Relaxed structures from a DFT study of TaCl5 adsorbed on Si(100)-(2×1), with one H on each dimer atom

They can include metastable forms and reference structures, such as a clean host or a free molecule. Learned potentials proposed many of the starting structures, and made any amorphous part.

A slab (Cl5H24Si56Ta), relaxed in r2SCAN+rVV10 with the first 32 atoms held:
86
Lattice="10.8715 0 0 0 10.8715 0 0 0 31" pbc="T T F"
H 0.806 0.806 5.006
H 6.239 0.804 5
H 1.912 1.912 5.006
H 7.35 1.914 5
H 3.524 3.524 5.006
H 8.957 3.522 5
H 4.63 4.63 5.006
H 10.068 4.632 5
H 0.804 6.239 5
H 6.242 6.242 5.006
H 7.348 7.348 5.006
H 1.914 7.35 5
H 3.522 8.957 5
H 8.959 8.959 5.006
H 4.632 10.068 5
H 10.066 10.066 5.006
Si 0 0 5.928
Si 5.436 0 5.928
Si 2.718 2.718 5.928
Si 8.154 2.718 5.928
Si 0 5.436 5.928
Si 5.436 5.436 5.928
Si 2.718 8.154 5.928
Si 8.154 8.154 5.928
Si 4.077 1.359 7.287
Si 9.513 1.359 7.287
Si 1.359 4.077 7.287
Si 6.795 4.077 7.287
Si 4.077 6.795 7.287
Si 9.513 6.795 7.287
Si 1.359 9.513 7.287
Si 6.795 9.513 7.287
Si 8.13 0.024 8.644
Si 5.459 2.695 8.646
Si 10.849 2.741 8.64
Si 8.177 5.412 8.644
Si 2.695 5.459 8.645
Si 0.022 8.132 8.646
Si 5.413 8.177 8.64
Si 2.742 10.849 8.644
Si 1.354 1.357 9.915
Si 4.077 4.077 9.922
Si 6.798 6.8 9.914
Si 9.511 9.515 9.921
Si 6.795 1.359 10.087
Si 9.514 4.074 10.081
Si 1.36 6.795 10.086
Si 4.08 9.511 10.081
Si 10.867 0.004 11.237
Si 2.708 2.718 11.232
Si 5.436 5.446 11.232
Si 8.15 8.159 11.237
Si 8.165 2.709 11.486
Si 10.867 5.434 11.482
Si 2.72 8.159 11.482
Si 5.445 10.86 11.486
Si 9.591 1.279 12.744
Si 3.981 1.401 12.713
Si 1.422 3.996 12.727
Si 6.753 4.173 12.713
Si 4.158 6.732 12.727
Si 9.433 6.87 12.719
Si 6.875 9.434 12.744
Si 1.284 9.592 12.719
Si 4.89 3.264 13.799
Si 3.197 4.957 13.939
Si 10.374 8.651 13.936
Si 2.199 0.5 13.964
Si 0.506 2.211 13.965
Si 7.654 5.955 13.964
Si 5.943 7.648 13.965
Si 8.673 10.352 13.96
H 5.313 2.841 15.197
H 2.577 0.095 15.345
H 8.059 5.577 15.345
H 10.759 8.267 15.326
H 0.134 2.597 15.357
H 2.865 5.289 15.352
H 5.557 8.02 15.357
H 8.323 10.703 15.363
Cl 5.526 0.339 16.346
Cl 7.815 2.628 16.346
Ta 5.637 2.517 17.159
Cl 3.314 2.555 17.162
Cl 5.599 4.84 17.162
Cl 6.043 2.111 19.338

A slab (Cl5H24Si56Ta), relaxed in r2SCAN+rVV10 with the first 32 atoms held:
86
Lattice="10.8715 0 0 0 10.8715 0 0 0 31" pbc="T T F"
H 0.806 0.806 5.006
H 6.239 0.804 5
H 1.912 1.912 5.006
H 7.35 1.914 5
H 3.524 3.524 5.006
H 8.957 3.522 5
H 4.63 4.63 5.006
H 10.068 4.632 5
H 0.804 6.239 5
H 6.242 6.242 5.006
H 7.348 7.348 5.006
H 1.914 7.35 5
H 3.522 8.957 5
H 8.959 8.959 5.006
H 4.632 10.068 5
H 10.066 10.066 5.006
Si 0 0 5.928
Si 5.436 0 5.928
Si 2.718 2.718 5.928
Si 8.154 2.718 5.928
Si 0 5.436 5.928
Si 5.436 5.436 5.928
Si 2.718 8.154 5.928
Si 8.154 8.154 5.928
Si 4.077 1.359 7.287
Si 9.513 1.359 7.287
Si 1.359 4.077 7.287
Si 6.795 4.077 7.287
Si 4.077 6.795 7.287
Si 9.513 6.795 7.287
Si 1.359 9.513 7.287
Si 6.795 9.513 7.287
Si 8.132 0.022 8.646
Si 5.459 2.695 8.645
Si 10.848 2.742 8.644
Si 8.177 5.413 8.64
Si 2.695 5.459 8.646
Si 0.024 8.131 8.644
Si 5.412 8.177 8.644
Si 2.741 10.849 8.64
Si 1.357 1.354 9.914
Si 4.077 4.078 9.922
Si 6.8 6.798 9.915
Si 9.515 9.511 9.92
Si 6.795 1.36 10.086
Si 9.512 4.081 10.081
Si 1.359 6.796 10.087
Si 4.074 9.514 10.081
Si 2.718 2.709 11.231
Si 5.445 5.437 11.232
Si 8.159 8.15 11.236
Si 0.004 10.868 11.237
Si 8.159 2.721 11.482
Si 10.861 5.446 11.486
Si 2.709 8.165 11.487
Si 5.434 10.867 11.481
Si 9.592 1.285 12.719
Si 3.996 1.423 12.726
Si 1.402 3.982 12.712
Si 6.732 4.159 12.727
Si 4.173 6.753 12.715
Si 9.435 6.876 12.744
Si 6.871 9.434 12.717
Si 1.279 9.592 12.745
Si 3.265 4.889 13.799
Si 4.957 3.197 13.938
Si 8.65 10.376 13.935
Si 2.212 0.507 13.965
Si 0.501 2.2 13.963
Si 7.649 5.944 13.965
Si 5.957 7.656 13.963
Si 10.351 8.675 13.959
H 2.841 5.301 15.199
H 0.098 2.58 15.345
H 5.58 8.063 15.344
H 8.265 10.76 15.325
H 2.597 0.136 15.357
H 5.287 2.866 15.352
H 8.021 5.559 15.357
H 10.698 8.328 15.364
Cl 0.337 5.544 16.335
Cl 2.63 7.831 16.3
Cl 2.546 3.346 17.197
Cl 4.836 5.626 17.163
Ta 2.513 5.668 17.151
Cl 2.098 6.118 19.32

A slab (Cl5H24Si56Ta), relaxed in r2SCAN+rVV10 with the first 32 atoms held:
86
Lattice="10.8715 0 0 0 10.8715 0 0 0 31" pbc="T T F"
H 0.806 0.806 5.006
H 6.239 0.804 5
H 1.912 1.912 5.006
H 7.35 1.914 5
H 3.524 3.524 5.006
H 8.957 3.522 5
H 4.63 4.63 5.006
H 10.068 4.632 5
H 0.804 6.239 5
H 6.242 6.242 5.006
H 7.348 7.348 5.006
H 1.914 7.35 5
H 3.522 8.957 5
H 8.959 8.959 5.006
H 4.632 10.068 5
H 10.066 10.066 5.006
Si 0 0 5.928
Si 5.436 0 5.928
Si 2.718 2.718 5.928
Si 8.154 2.718 5.928
Si 0 5.436 5.928
Si 5.436 5.436 5.928
Si 2.718 8.154 5.928
Si 8.154 8.154 5.928
Si 4.077 1.359 7.287
Si 9.513 1.359 7.287
Si 1.359 4.077 7.287
Si 6.795 4.077 7.287
Si 4.077 6.795 7.287
Si 9.513 6.795 7.287
Si 1.359 9.513 7.287
Si 6.795 9.513 7.287
Si 8.131 0.023 8.641
Si 5.46 2.695 8.643
Si 10.848 2.742 8.644
Si 8.177 5.413 8.646
Si 2.695 5.459 8.64
Si 0.023 8.13 8.644
Si 5.413 8.177 8.645
Si 2.74 10.85 8.646
Si 1.357 1.361 9.92
Si 4.072 4.074 9.914
Si 6.795 6.795 9.922
Si 9.515 9.517 9.915
Si 6.798 1.358 10.081
Si 9.513 4.077 10.087
Si 1.36 6.791 10.081
Si 4.077 9.512 10.086
Si 10.867 0.005 11.236
Si 2.713 2.722 11.237
Si 5.426 5.436 11.231
Si 8.154 8.163 11.233
Si 5.438 0.005 11.482
Si 8.163 2.707 11.486
Si 0.011 5.427 11.487
Si 2.713 8.152 11.482
Si 9.593 1.281 12.744
Si 4.002 1.438 12.718
Si 1.438 3.996 12.745
Si 6.699 4.12 12.712
Si 4.14 6.714 12.727
Si 9.47 6.89 12.715
Si 6.876 9.45 12.727
Si 1.28 9.588 12.718
Si 7.606 5.983 13.799
Si 2.222 0.496 13.936
Si 5.914 7.675 13.938
Si 0.521 2.197 13.959
Si 4.917 3.218 13.963
Si 3.224 4.929 13.965
Si 10.373 8.674 13.964
Si 8.661 10.366 13.965
H 8.016 5.56 15.2
H 2.606 0.112 15.325
H 5.296 2.814 15.345
H 10.779 8.296 15.345
H 0.173 2.544 15.364
H 2.853 5.314 15.357
H 5.583 8.004 15.352
H 8.276 10.738 15.357
Cl 8.256 3.05 16.33
Cl 10.544 5.343 16.304
Ta 8.379 5.224 17.153
Cl 6.057 5.259 17.197
Cl 8.339 7.547 17.169
Cl 8.829 4.804 19.32
